Relaxed crystal structures

LaTbAl4 (F-43m), relaxed in r2SCAN:
{"group": "F-43m", "cell": {"a": 7.995}, "sites": [["Tb", "4a", 0, 0, 0], ["La", "4c", 0.25, 0.25, 0.25], ["Al", "16e", 0.6251, 0.6251, 0.6251]]}

CaTbAl4 (F-43m), relaxed in r2SCAN:
{"group": "F-43m", "cell": {"a": 7.898}, "sites": [["Tb", "4a", 0, 0, 0], ["Ca", "4c", 0.25, 0.25, 0.25], ["Al", "16e", 0.6253, 0.6253, 0.6253]]}

CaTbAl4 (F-43m), relaxed in BEEF-vdW:
{"group": "F-43m", "cell": {"a": 7.914}, "sites": [["Tb", "4a", 0, 0, 0], ["Ca", "4c", 0.25, 0.25, 0.25], ["Al", "16e", 0.6253, 0.6253, 0.6253]]}

TbTh2Al6 (P6/mmm), relaxed in r2SCAN:
{"group": "P6/mmm", "cell": {"a": 4.4, "c": 12.351}, "sites": [["Tb", "1a", 0, 0, 0], ["Th", "2e", 0, 0, 0.3291], ["Al", "4h", "1/3", "2/3", 0.1591], ["Al", "2d", "1/3", "2/3", 0.5]]}

TbThAl4 (P6/mmm), relaxed in r2SCAN:
{"group": "P6/mmm", "cell": {"a": 4.547, "c": 7.3}, "sites": [["Tb", "1a", 0, 0, 0], ["Th", "1b", 0, 0, 0.5], ["Al", "4h", "1/3", "2/3", 0.235]]}

TbTh2Al6 (P6/mmm), relaxed in r2SCAN:
{"group": "P6/mmm", "cell": {"a": 4.494, "c": 11.543}, "sites": [["Tb", "1a", 0, 0, 0], ["Th", "2e", 0, 0, 0.3279], ["Al", "4h", "1/3", "2/3", 0.1546], ["Al", "2d", "1/3", "2/3", 0.5]]}

TbTh2Al6 (P6/mmm), relaxed in r2SCAN:
{"group": "P6/mmm", "cell": {"a": 7.611, "c": 4.136}, "sites": [["Tb", "1a", 0, 0, 0], ["Th", "2c", "1/3", "2/3", 0], ["Al", "6k", 0.3326, 0, 0.5]]}

La2TbAl6 (P6/mmm), relaxed in r2SCAN:
{"group": "P6/mmm", "cell": {"a": 4.592, "c": 11.485}, "sites": [["Tb", "1a", 0, 0, 0], ["La", "2e", 0, 0, 0.3219], ["Al", "4h", "1/3", "2/3", 0.1438], ["Al", "2d", "1/3", "2/3", 0.5]]}

La2TbAl6 (P6/mmm), relaxed in BEEF-vdW:
{"group": "P6/mmm", "cell": {"a": 4.605, "c": 11.404}, "sites": [["Tb", "1a", 0, 0, 0], ["La", "2e", 0, 0, 0.3231], ["Al", "4h", "1/3", "2/3", 0.1464], ["Al", "2d", "1/3", "2/3", 0.5]]}

La2TbAl6 (C2/m), relaxed in r2SCAN:
{"group": "C2/m", "cell": {"a": 11.056, "b": 4.585, "c": 11.438, "beta": 133.81}, "sites": [["Tb", "2a", 0, 0, 0], ["La", "4i", 0.0154, 0, 0.3366], ["Al", "4i", 0.3358, 0, 0.3774], ["Al", "4i", 0.3312, 0, 0.7427], ["Al", "4i", 0.3341, 0, 0.047]]}

La2TbAl6 (P6/mmm), relaxed in r2SCAN:
{"group": "P6/mmm", "cell": {"a": 7.958, "c": 3.828}, "sites": [["Tb", "1a", 0, 0, 0], ["La", "2c", "1/3", "2/3", 0], ["Al", "6k", 0.3297, 0, 0.5]]}
